Relaxed structures: amorphous SiO2/HfO2 with an oxide layer of 50% In and 50% P

Each slab has the added oxide between SiO2 below and HfO2 above. Learned potentials melted, quenched and relaxed it. DFT then relaxed only its middle, for up to 12 steps.

A slab (Hf24In4O112P4Si24), relaxed in r2SCAN:
168
Lattice="10.5 0 0 0 10.5 0 0 0 30" pbc="T T F"
O 3.967 4.629 5.302
O 3.258 1.998 5.538
O 1.226 3.705 5.594
O 4.621 7.228 5.635
Si 2.859 3.557 5.897
O 6.643 5.344 5.965
Si 5.016 5.669 6.049
O 9.304 4.615 6.345
O 6.356 9.007 6.3
O 9.648 1.973 6.366
O 8.404 7.239 6.403
O 3.869 9.921 6.354
O 8.76 9.915 6.527
Si 10.417 3.417 6.576
Si 4.815 8.59 6.569
Si 8.084 5.656 6.73
Si 3.644 0.997 6.784
Si 7.81 8.662 6.932
Si 8.967 0.831 7.315
O 5.014 1.647 7.373
O 2.965 3.715 7.509
O 4.716 5.544 7.627
O 2.458 1.23 7.926
O 7.546 1.38 7.873
O 0.539 3.223 8.095
O 4.599 8.04 8.099
O 2.336 6.853 8.283
O 8.011 5.58 8.359
Si 6.07 1.26 8.52
Si 2.073 2.758 8.461
Si 3.93 6.607 8.525
O 9.85 0.458 8.609
O 7.625 8.585 8.565
O 5.637 10.237 8.888
O 10.43 6.488 9.083
O 0.984 8.976 9.174
Si 1.245 7.391 9.362
Si 9.068 5.747 9.621
Si 6.496 9.074 9.625
O 5.9 2.353 9.699
Si 0.165 10.236 9.774
O 2.524 3.071 9.965
O 4.046 6.002 10.014
O 9.355 4.227 10.164
O 5.644 8.008 10.494
O 0.952 0.938 10.55
O 8.418 1.6 10.733
O 7.305 9.793 10.791
O 8.565 6.601 10.914
O 1.886 7.197 10.865
O 9.812 9.528 10.946
Si 8.815 3.121 11.207
Si 5.97 2.736 11.274
Si 3.144 6.271 11.335
Si 2.944 3.366 11.497
O 7.295 3.654 11.639
Si 7.542 0.578 11.672
O 4.551 3.332 11.732
O 2.531 4.882 11.881
O 6.187 1.341 12.078
Si 0.752 1.537 12.068
Si 5.502 7.902 12.123
O 10.088 2.709 12.173
O 2.154 2.284 12.427
O 4.176 6.942 12.415
Si 8.423 6.905 12.517
Si 9.686 9.678 12.548
O 6.84 7.234 12.756
O 5.274 9.314 12.822
O 8.358 0.053 12.963
O 0.407 0.202 12.989
O 9.393 8.162 13.024
O 8.796 5.686 13.476
In 5.636 9.912 14.679
O 6.51 1.317 14.757
O 2.714 5.171 14.759
O 7.729 3.524 15.217
O 0.363 4.354 15.191
Hf 9.025 5.243 15.418
O 3.854 0.245 15.462
In 4.212 6.285 15.554
P 1.803 4.331 15.682
O 4.72 8.19 15.672
P 7.115 2.256 15.787
O 2.287 2.879 15.766
O 10.102 6.971 15.929
O 1.803 8.079 16.031
O 7.398 6.712 16.09
O 7.176 9.261 16.316
O 10.256 9.44 16.514
O 8.212 1.475 16.572
In 3.94 1.943 16.556
P 0.392 8.029 16.647
O 5.91 2.616 16.744
In 3.264 9.266 16.777
O 5.059 5.101 16.905
P 7.293 7.872 17.027
O 1.915 4.969 17.105
O 8.981 4.785 17.338
Hf 8.757 10.349 17.569
O 8.469 8.11 18.047
O 6.198 7.765 18.145
O 4.117 0.385 18.192
O 0.565 7.772 18.167
O 3.691 2.942 18.478
Hf 5.536 4.186 18.517
O 3.695 8.305 18.626
O 7.278 2.952 18.775
O 7.146 10.494 18.901
O 0.303 3.419 18.98
Hf 2.17 4.353 19.009
O 9.749 0.615 19.053
Hf 8.843 4.259 19.125
Hf 5.341 9.557 19.09
O 6.931 5.396 19.419
O 4.052 5.304 19.491
O 1.968 0.64 20.018
O 1.688 5.98 20.005
Hf 7.474 7.192 20.025
Hf 3.661 1.598 20.144
O 9.259 6.001 20.079
Hf 0.233 7.445 20.127
Hf 7.063 1.652 20.23
Hf 0.363 1.779 20.184
Hf 3.499 7.096 20.186
O 5.288 0.38 20.576
O 5.465 2.936 20.569
O 5.521 8.073 20.6
O 8.913 2.735 20.709
O 2.162 3.092 20.681
O 1.954 8.35 20.74
O 8.99 8.441 20.681
O 0.233 1.829 22.31
O 3.737 1.829 22.315
O 7.234 1.831 22.313
O 0.235 7.079 22.311
O 3.737 7.08 22.313
O 7.23 7.08 22.315
O 0.237 4.354 22.506
O 3.738 4.356 22.506
O 7.232 4.357 22.507
O 0.235 9.606 22.505
O 3.738 9.606 22.506
O 7.233 9.608 22.505
Hf 1.987 3.241 22.793
Hf 5.485 3.239 22.797
Hf 8.984 3.241 22.795
Hf 1.985 8.492 22.792
Hf 5.485 8.489 22.796
Hf 8.984 8.492 22.794
Hf 0.236 0.579 23.895
Hf 3.738 0.576 23.897
Hf 7.236 0.577 23.897
Hf 0.236 5.826 23.894
Hf 3.737 5.826 23.897
Hf 7.234 5.825 23.899
O 1.981 1.872 24.267
O 5.489 1.87 24.273
O 8.987 1.871 24.27
O 1.988 4.678 24.32
O 5.484 4.676 24.328
O 8.985 4.676 24.321
O 1.982 7.12 24.264
O 5.485 7.119 24.271
O 8.987 7.117 24.265
O 1.988 9.93 24.319
O 5.486 9.927 24.324
O 8.984 9.928 24.321

A slab (Hf24In4O112P4Si24), relaxed in r2SCAN:
168
Lattice="10.5 0 0 0 10.5 0 0 0 30" pbc="T T F"
O 2.502 4.258 5.188
O 5.231 5.897 5.41
O 10.445 3.09 5.607
Si 3.899 4.96 5.838
O 7.493 2.953 6.032
O 7.966 6.501 6.067
Si 1.437 3.488 6.201
O 4.702 3.563 6.165
Si 9.06 3.06 6.547
Si 6.396 6.218 6.554
O 0.376 6.528 6.58
O 3.147 6.063 6.81
O 2.119 2.193 6.865
Si 6.14 3.351 6.914
Si 9.309 6.097 6.95
O 9.16 4.525 7.191
O 5.918 7.503 7.41
O 6.425 4.864 7.491
Si 1.668 5.991 7.5
O 9.197 1.808 7.58
O 1.319 4.409 7.561
O 5.834 2.175 7.984
O 5.696 10.062 8.149
O 3.481 0.656 8.23
Si 2.323 1.757 8.418
O 9.209 6.753 8.398
Si 5.029 0.92 8.649
Si 6.169 8.598 8.57
O 7.749 8.847 8.761
O 0.892 1.212 8.939
O 1.892 6.64 8.98
Si 9.854 1.72 9.063
O 2.965 2.829 9.495
Si 8.684 7.768 9.513
O 10.004 3.202 9.639
O 5.483 8.148 9.955
O 9.213 0.715 10.161
O 4.972 1.317 10.236
O 9.855 8.63 10.173
Si 1.675 6.234 10.554
O 7.782 7.12 10.701
Si 3.867 2.385 10.787
O 0.324 5.364 10.805
O 3.011 5.38 10.951
Si 10.09 3.928 11.092
Si 9.707 9.96 11.098
Si 6.301 7.547 11.231
O 4.802 3.623 11.421
O 8.528 3.941 11.495
O 1.687 7.548 11.471
O 5.578 6.157 11.599
Si 4.337 5.187 11.837
O 0.651 9.961 11.824
O 2.885 1.78 11.909
O 0.586 3.095 12.103
In 7.099 2.792 12.163
O 8.595 9.865 12.253
O 6.509 0.927 12.441
O 6.304 8.673 12.402
Si 1.155 8.588 12.588
Si 7.128 10.018 12.926
Si 1.74 2.339 12.957
O 10.329 7.935 13.324
O 3.979 5.426 13.394
O 6.366 3.829 13.747
O 2.285 8.885 13.671
O 9.345 4.932 13.797
O 1.354 5.381 13.788
O 1.089 1.258 13.932
O 2.685 3.257 13.955
Si 2.809 4.823 14.304
O 7.169 10.008 14.544
P 0.039 5.097 14.616
O 8.177 7.204 14.812
Si 9.729 7.674 14.784
In 2.33 10.489 14.882
P 6.549 3.746 15.233
O 4.197 0.431 15.52
O 0.026 6.402 15.515
O 7.729 2.845 15.641
O 0.327 3.904 15.551
O 6.685 5.19 15.783
O 3.01 5.259 15.845
O 9.923 8.915 15.781
In 5.662 9.446 15.809
O 5.291 3.192 15.911
Si 7.37 6.643 16.09
O 3.871 8.31 16.343
O 2.352 1.783 16.659
O 6.387 7.73 16.653
O 9.991 1.097 16.842
O 1.836 9.595 16.915
Hf 7.905 1.34 17.031
Hf 4.348 1.843 17.043
O 6.073 0.653 17.145
Hf 0.751 2.684 17.069
O 8.419 6.193 17.309
P 3.039 8.797 17.488
Hf 10.266 9.677 17.541
Hf 2.83 5.486 17.763
O 3.749 3.717 18.012
O 1.112 4.551 18.026
O 8.373 10.039 18.231
O 2.48 7.573 18.266
O 7.896 2.569 18.469
O 10.082 7.694 18.455
O 3.849 9.632 18.514
P 8.836 6.746 18.688
O 0.643 2.363 19.122
O 4.402 1.694 19.174
O 7.705 7.549 19.3
O 4.244 5.593 19.408
O 0.733 9.87 19.368
O 9.337 5.601 19.542
Hf 4.196 3.558 19.996
Hf 0.527 4.368 20.011
O 1.485 6.1 20.114
Hf 7.803 9.511 20.138
Hf 4.313 0.04 20.341
Hf 0.821 7.941 20.287
O 6.457 0.604 20.384
Hf 7.721 2.252 20.419
In 4.285 7.278 20.437
O 9.076 0.67 20.589
Hf 0.651 1.026 20.581
O 6.033 3.445 20.841
O 2.377 3.638 20.842
O 5.695 8.796 20.761
O 2.574 0.718 20.906
O 9.484 3.356 20.933
O 2.682 8.591 20.885
O 9.504 8.61 20.954
O 0.721 2.114 22.527
O 4.218 2.114 22.528
O 7.72 2.116 22.526
O 0.722 7.364 22.529
O 4.219 7.364 22.53
O 7.723 7.365 22.529
O 0.726 4.641 22.724
O 4.225 4.641 22.724
O 7.726 4.643 22.721
O 0.725 9.89 22.723
O 4.224 9.89 22.724
O 7.725 9.891 22.721
Hf 2.474 3.526 23.013
Hf 5.975 3.527 23.011
Hf 9.475 3.528 23.011
Hf 2.474 8.777 23.015
Hf 5.974 8.778 23.013
Hf 9.474 8.777 23.014
Hf 0.725 0.863 24.111
Hf 4.225 0.863 24.112
Hf 7.725 0.864 24.11
Hf 0.727 6.112 24.114
Hf 4.227 6.111 24.114
Hf 7.726 6.112 24.113
O 2.471 2.156 24.486
O 5.972 2.157 24.482
O 9.472 2.157 24.483
O 2.477 4.964 24.538
O 5.977 4.966 24.537
O 9.476 4.966 24.537
O 2.472 7.406 24.489
O 5.972 7.407 24.485
O 9.474 7.407 24.487
O 2.475 10.215 24.538
O 5.976 10.216 24.536
O 9.474 10.216 24.537

A slab (Hf24In4O112P4Si24), relaxed in r2SCAN:
168
Lattice="10.5 0 0 0 10.5 0 0 0 29" pbc="T T F"
O 6.726 3.791 5.025
O 4.233 2.712 5.095
O 1.91 1.123 5.484
O 9.252 4.657 5.521
Si 5.255 3.833 5.71
O 4.84 5.424 5.689
O 0.233 6.815 5.838
O 0.331 9.541 5.86
Si 3.357 1.663 6.011
Si 7.985 3.82 6.053
O 4.16 0.255 6.239
O 8.543 8.26 6.313
O 8.288 2.269 6.371
Si 10.364 5.351 6.476
Si 10.164 8.204 6.473
Si 1.011 0.326 6.586
O 1.026 4.237 6.619
O 6.202 9.382 6.713
O 4.175 7.852 6.845
Si 4.406 6.244 7.054
Si 4.647 9.438 7.092
O 10.489 1.35 7.291
O 2.946 2.609 7.292
O 5.408 3.419 7.306
O 7.623 4.59 7.443
O 3.037 5.492 7.445
Si 7.622 9.087 7.366
Si 8.918 1.454 7.609
Si 2.288 4.052 7.62
O 8.337 10.475 7.703
O 1.908 10.267 7.81
O 9.9 5.67 8.008
O 10.433 8.205 8.087
Si 6.268 4.406 8.296
O 5.475 5.844 8.263
O 4.267 9.809 8.633
O 7.386 8.302 8.752
O 8.599 2.178 9.007
Si 10.288 6.881 9.014
O 1.718 3.969 9.15
Si 2.772 10.136 9.191
O 6.606 3.767 9.733
O 1.191 6.485 9.722
O 2.982 0.974 10.098
Si 7.61 2.569 10.212
O 9.276 7.355 10.174
Si 7.763 7.938 10.248
O 2.213 8.996 10.257
Si 1.54 5.027 10.357
O 6.727 1.279 10.557
O 6.978 6.74 11.014
O 7.457 9.299 11.062
O 0.116 4.835 11.283
O 2.797 4.949 11.306
Si 6.518 0.023 11.538
O 8.44 2.975 11.518
O 4.908 10.355 11.532
Si 3.595 0.836 11.61
Si 2.207 8.819 11.892
O 0.247 1.975 12.387
O 2.551 10.326 12.41
O 3.485 2.123 12.545
O 3.205 7.731 12.541
O 9.041 6.39 12.622
Si 7.371 6.464 12.572
O 0.676 8.634 12.577
P 10.2 5.376 12.691
Si 9.381 2.675 12.802
O 6.896 0.27 13.072
O 6.926 4.968 13.051
In 2.896 5.599 13.187
O 0.852 6.009 13.402
O 9.675 4.161 13.473
O 6.829 7.633 13.504
O 9.345 9.947 13.552
In 1.777 1.653 13.661
P 0.107 9.163 13.934
O 8.604 1.917 13.988
O 4.755 5.91 14.033
Si 8.092 0.399 14.137
In 4.885 8.039 14.113
Si 5.957 4.857 14.339
O 1.161 10.105 14.565
O 5.409 3.406 14.698
O 10.282 8.091 14.943
O 4.45 9.844 14.899
O 2.727 4.516 15.058
O 0.681 2.316 15.444
O 2.912 7.616 15.419
O 2.962 1.432 15.631
O 7.686 10.461 15.593
O 6.795 5.38 15.678
Hf 2.661 9.553 16.086
Hf 4.21 3.146 16.252
O 5.551 7.504 16.309
Hf 2.622 5.94 16.422
O 8.06 7.358 16.425
P 1.663 1.909 16.519
In 5.865 10.483 16.462
P 6.749 6.644 16.587
O 0.757 6.017 17.046
Hf 9.988 7.682 16.99
O 4.374 4.947 17.133
O 1.31 0.634 17.273
O 5.39 2.011 17.356
O 2.27 3.034 17.358
O 1.365 8.596 17.374
O 4.104 9.737 17.401
O 8.09 2.438 17.968
O 6.614 6.106 18.091
O 9.468 9.22 18.187
O 6.522 9.667 18.345
O 9.4 6.285 18.505
O 2.728 6.072 18.64
Hf 4.645 5.811 19.002
Hf 0.808 5.918 19.242
Hf 0.953 9.648 19.194
Hf 6.449 2.407 19.264
Hf 4.594 9.61 19.328
Hf 9.338 2.492 19.417
O 2.75 10.131 19.464
Hf 8.058 9.632 19.557
O 5.193 4.15 19.828
Hf 7.936 5.934 19.761
O 10.393 0.736 19.858
O 5.199 0.895 19.943
O 7.888 3.928 19.939
O 0.042 4.188 19.86
O 4.915 7.638 19.851
O 0.476 7.765 19.919
O 7.88 1.099 20.026
O 7.981 7.803 20.254
O 1.301 2.499 21.54
O 6.551 2.501 21.539
O 1.299 5.989 21.541
O 6.55 5.992 21.541
O 1.297 9.49 21.537
O 6.547 9.495 21.535
O 4.024 2.492 21.739
O 9.272 2.493 21.733
O 4.021 5.989 21.74
O 9.271 5.992 21.737
O 4.019 9.488 21.733
O 9.27 9.493 21.727
Hf 5.133 0.739 22.021
Hf 10.385 0.743 22.019
Hf 5.138 4.242 22.027
Hf 10.388 4.242 22.023
Hf 5.133 7.739 22.023
Hf 10.384 7.742 22.02
Hf 2.549 2.489 23.127
Hf 7.799 2.491 23.123
Hf 2.548 5.987 23.128
Hf 7.799 5.992 23.126
Hf 2.546 9.486 23.124
Hf 7.798 9.492 23.119
O 1.251 0.743 23.493
O 3.691 0.734 23.546
O 6.502 0.745 23.492
O 8.944 0.739 23.544
O 1.254 4.242 23.501
O 6.505 4.245 23.502
O 8.947 4.24 23.547
O 1.251 7.739 23.496
O 6.503 7.746 23.494
O 8.944 7.745 23.545
O 3.697 4.237 23.553
O 3.692 7.739 23.551

A slab (Hf24In4O112P4Si24), relaxed in r2SCAN:
168
Lattice="10.5 0 0 0 10.5 0 0 0 30" pbc="T T F"
O 2.177 1.953 5.149
O 4.917 3.121 5.411
O 10.025 1.533 5.567
O 7.594 2.522 5.663
O 1.139 9.95 5.669
O 7.888 10.375 5.796
Si 1.027 1.058 5.927
Si 3.613 2.255 5.922
O 4.228 0.771 6.096
Si 8.544 1.323 6.212
Si 6.32 3.353 6.248
O 7.317 7.693 6.193
O 6.665 4.953 6.255
O 0.892 7.412 6.407
O 9.104 5.886 6.528
O 3.289 8.769 6.547
O 0.946 4.78 6.75
Si 1.653 8.799 6.716
Si 7.544 6.204 6.835
Si 7.343 9.203 6.796
Si 0.102 6.146 7.057
Si 4.272 9.977 7.065
O 3.107 3.1 7.222
O 5.803 9.532 7.188
O 1.308 1.248 7.533
O 6.145 2.661 7.726
Si 2.081 4.221 7.757
O 8.712 1.345 7.856
O 3.034 5.487 8.113
O 8.376 9.32 8.076
O 1.35 9.315 8.258
O 7.179 6.339 8.414
O 3.615 0.023 8.45
Si 2.012 0.276 8.644
O 10.498 6.438 8.637
Si 8.544 0.18 8.98
O 5.121 4.554 9.149
Si 5.583 3.032 9.216
O 1.503 3.78 9.198
O 4.82 7.151 9.2
Si 4.059 5.739 9.29
O 9.005 4.456 9.576
Si 6.408 7.144 9.675
O 4.373 2.19 9.903
O 9.856 10.309 9.938
O 7.308 0.37 9.98
Si 9.918 5.741 9.973
O 2.006 0.903 10.136
O 6.852 2.978 10.192
O 6.764 8.545 10.334
O 3.115 5.526 10.605
Si 8.233 3.583 10.687
Si 1.911 4.415 10.651
O 8.979 6.76 10.74
Si 3.155 1.79 10.913
O 6.286 6.108 10.933
O 9.303 2.475 11.137
O 0.58 5.261 11.07
Si 10.108 9.731 11.443
Si 7.101 9.934 11.36
O 2.413 3.133 11.498
O 0.577 8.492 11.836
O 8.589 9.142 11.927
O 7.859 4.407 12.069
O 3.715 0.981 12.179
Si 6.622 5.407 12.297
O 5.748 9.775 12.289
O 10.336 0.496 12.435
O 7.653 0.797 12.364
Si 9.068 1.526 12.42
In 9.067 7.247 12.643
O 5.257 4.707 12.84
In 2.12 7.601 13.008
Si 4.422 10.312 13.061
O 2.905 5.657 13.214
O 3.44 9.057 13.266
O 7.175 6.5 13.424
O 9.152 2.532 13.718
P 4.067 4.911 13.86
O 0.105 6.835 13.957
O 3.687 3.508 14.292
O 4.705 0.52 14.562
O 4.66 5.739 15.003
P 8.66 2.093 15.128
O 8.973 0.58 15.154
Hf 6.406 6.872 15.345
O 2.017 7.32 15.318
O 7.339 2.566 15.54
P 0.504 7.013 15.468
O 7.55 8.512 15.592
O 1.655 1.821 15.752
Hf 3.633 2.07 15.788
O 4.909 8.167 15.887
O 10.332 8.247 16.044
O 9.822 2.743 16.051
O 0.236 5.733 16.228
In 5.566 10.036 16.344
O 7.264 5.609 16.449
Hf 8.87 9.626 16.523
P 0.557 2.106 16.783
In 3.381 7.363 16.98
O 3.721 3.49 17.076
O 4.013 0.648 17.224
O 7.292 0.185 17.284
O 0.113 0.743 17.366
O 0.991 3.158 17.779
Hf 0.146 5.085 18.207
O 2.2 6.011 18.219
O 5.06 6.378 18.159
Hf 7.473 4.962 18.302
O 9.127 6.507 18.28
O 2.538 8.783 18.319
O 9.075 3.927 18.535
O 9.111 9.277 18.544
O 5.513 9.184 18.607
Hf 4.139 4.493 18.716
O 5.918 3.85 18.824
Hf 3.824 10.381 19.23
Hf 7.235 10.436 19.33
Hf 0.21 0.015 19.373
O 2.037 0.955 19.477
O 5.544 1.093 19.565
O 9.023 1.109 19.636
Hf 2.144 7.377 19.885
Hf 5.503 7.493 19.897
Hf 9.081 7.545 19.939
O 0.39 5.877 20.098
O 7.274 5.991 20.09
O 0.427 8.567 20.145
O 3.802 5.936 20.233
O 7.323 8.569 20.257
O 3.814 8.549 20.432
O 3.761 3.322 20.639
O 0.339 3.204 20.992
O 7.342 3.221 21.06
O 0.344 0.711 21.309
O 7.267 0.726 21.322
O 3.786 0.775 21.29
Hf 2.063 2.152 21.408
Hf 5.601 2.164 21.377
Hf 9.065 2.22 21.46
O 2.055 6.662 21.876
O 5.557 6.661 21.87
O 9.069 6.657 21.875
Hf 0.327 5.124 22.074
Hf 3.827 5.127 22.073
Hf 7.332 5.125 22.072
O 5.566 9.233 22.541
O 2.076 4.138 22.571
O 5.577 4.141 22.57
O 9.076 4.134 22.58
O 2.06 9.232 22.552
O 9.06 9.228 22.555
Hf 0.306 10.33 23.1
Hf 3.807 10.333 23.089
Hf 7.308 10.332 23.101
O 2.066 1.168 23.255
O 5.564 1.168 23.257
O 9.067 1.164 23.273
Hf 2.063 7.564 23.681
Hf 5.564 7.569 23.676
Hf 9.066 7.56 23.683
O 0.317 6.309 23.819
O 3.816 6.313 23.813
O 7.317 6.315 23.81
O 0.312 8.75 24.401
O 3.819 8.755 24.392
O 7.306 8.753 24.401

A slab (Hf24In4O112P4Si24), relaxed in r2SCAN:
168
Lattice="10.5 0 0 0 10.5 0 0 0 30" pbc="T T F"
O 7.251 0.693 5.421
O 4.544 0.043 5.504
O 0.292 7.362 5.451
O 9.718 9.804 5.536
O 3.735 7.748 5.646
O 1.915 9.595 5.576
O 5.562 2.706 5.894
O 0.119 4.393 5.869
Si 0.486 8.895 6.021
Si 3.477 9.357 6.026
Si 5.759 1.071 6.058
Si 8.717 0.44 6.152
O 9.642 1.796 6.151
O 4.323 5.068 6.151
Si 0.344 5.976 6.348
Si 3.5 6.407 6.608
Si 5.507 4.121 6.766
O 1.92 6.02 6.825
Si 10.071 3.192 6.863
O 6.832 5.11 6.898
O 9.479 6.137 7.277
O 8.721 3.647 7.628
O 8.28 10.356 7.624
O 5.866 0.78 7.654
O 0.529 8.757 7.655
O 3.595 9.379 7.655
Si 8.234 5.179 7.765
O 4.152 6.838 8.035
O 6.113 8.684 8.04
O 0.654 3.058 8.079
O 5.189 3.599 8.274
Si 6.819 10.139 8.307
Si 4.563 8.34 8.459
O 0.574 0.648 8.651
Si 0.458 9.596 9.027
Si 1.184 2.064 9.219
O 7.73 5.74 9.175
O 2.849 2.29 9.375
Si 4.391 2.974 9.562
O 9.663 8.992 9.816
O 4.317 8.875 9.934
O 6.95 10.166 9.932
O 1.637 9.437 10.183
O 5.567 2.096 10.304
O 0.23 2.314 10.527
O 4.183 4.208 10.582
Si 8.08 5.581 10.733
O 9.304 4.538 10.799
O 4.869 6.626 10.881
O 8.661 6.969 11.3
Si 4.465 8.097 11.319
Si 9.411 8.405 11.317
Si 9.591 3.081 11.411
O 6.732 5.01 11.479
Si 5.091 5.186 11.498
Si 6.874 9.81 11.528
O 8.062 2.455 11.566
Si 6.434 2.1 11.7
Si 1.756 9.105 11.787
O 3.024 8.092 12.03
O 5.754 8.74 12.045
O 8.341 9.377 12.033
O 0.321 8.378 12.127
O 6.452 0.628 12.318
O 5.451 2.841 12.769
O 10.413 3.335 12.783
O 2.1 10.357 12.762
O 4.408 5.091 12.977
O 2.661 3.012 13.312
Si 4.218 3.572 13.548
Si 1.096 3.073 13.837
O 0.617 1.597 14.425
In 3.049 10.295 14.547
O 3.117 8.271 14.887
O 5.01 0.132 15.039
O 4.508 3.471 15.114
O 0.942 4.093 15.053
O 0.111 9.944 15.542
O 7.451 10.281 15.598
P 0.581 0.868 15.793
O 4.334 6.28 15.871
P 3.184 7.3 16.032
P 6.046 0.092 16.155
O 2.08 0.893 16.247
O 1.856 6.549 16.206
O 9.296 5.347 16.526
O 6.799 4.647 16.737
O 10.065 1.511 16.766
Hf 4.698 4.46 16.776
Hf 0.865 4.887 16.822
O 7.398 7.05 16.809
O 6.051 1.419 16.922
In 8.958 9.881 16.913
P 7.909 5.629 17.093
O 2.7 3.949 17.213
O 5.749 9.448 17.172
O 3.495 8.045 17.362
Hf 5.804 7.724 18.165
O 0.497 3.56 18.395
O 10.143 9.08 18.376
Hf 2.633 2.284 18.5
O 4.77 3.294 18.479
O 4.635 5.865 18.548
O 8.045 0.513 18.638
O 8.126 5.64 18.664
O 7.844 3.025 18.816
O 0.884 6.1 18.755
O 4.146 0.905 18.871
O 1.014 1.063 18.937
Hf 6.183 1.791 18.966
Hf 9.644 2.034 18.977
In 2.808 7.088 19.113
O 7.447 8.249 19.236
In 9.527 7.289 19.276
O 4.799 8.299 19.733
O 2.331 8.844 19.985
O 2.618 3.425 20.099
Hf 0.841 4.608 20.281
Hf 4.567 4.563 20.276
Hf 8.035 9.806 20.343
Hf 0.777 10.007 20.283
Hf 4.089 10.041 20.346
Hf 7.832 4.412 20.375
O 9.704 3.362 20.54
O 6.139 0.38 20.6
O 6.087 3.188 20.588
O 9.545 0.768 20.705
O 6.184 5.734 20.784
O 2.702 5.834 20.779
O 9.595 5.839 20.801
O 9.693 8.71 20.841
O 2.5 0.644 20.923
O 0.862 4.722 22.447
O 4.362 4.72 22.445
O 7.859 4.722 22.448
O 0.863 9.972 22.444
O 4.36 9.969 22.445
O 7.859 9.972 22.442
O 0.862 1.998 22.64
O 4.361 1.996 22.64
O 7.86 1.998 22.639
O 0.86 7.247 22.638
O 4.361 7.244 22.64
O 7.86 7.246 22.639
Hf 2.61 0.881 22.931
Hf 6.11 0.881 22.93
Hf 9.611 0.884 22.927
Hf 2.609 6.131 22.928
Hf 6.109 6.131 22.93
Hf 9.61 6.132 22.931
Hf 0.862 3.467 24.031
Hf 4.362 3.466 24.029
Hf 7.861 3.467 24.03
Hf 0.862 8.717 24.027
Hf 4.361 8.715 24.029
Hf 7.861 8.717 24.026
O 2.611 4.758 24.401
O 6.108 4.758 24.403
O 9.61 4.76 24.403
O 2.61 10.008 24.402
O 6.111 10.008 24.401
O 9.61 10.01 24.396
O 2.611 2.317 24.457
O 6.111 2.317 24.456
O 9.611 2.319 24.455
O 2.61 7.566 24.453
O 6.111 7.567 24.455
O 9.611 7.57 24.454
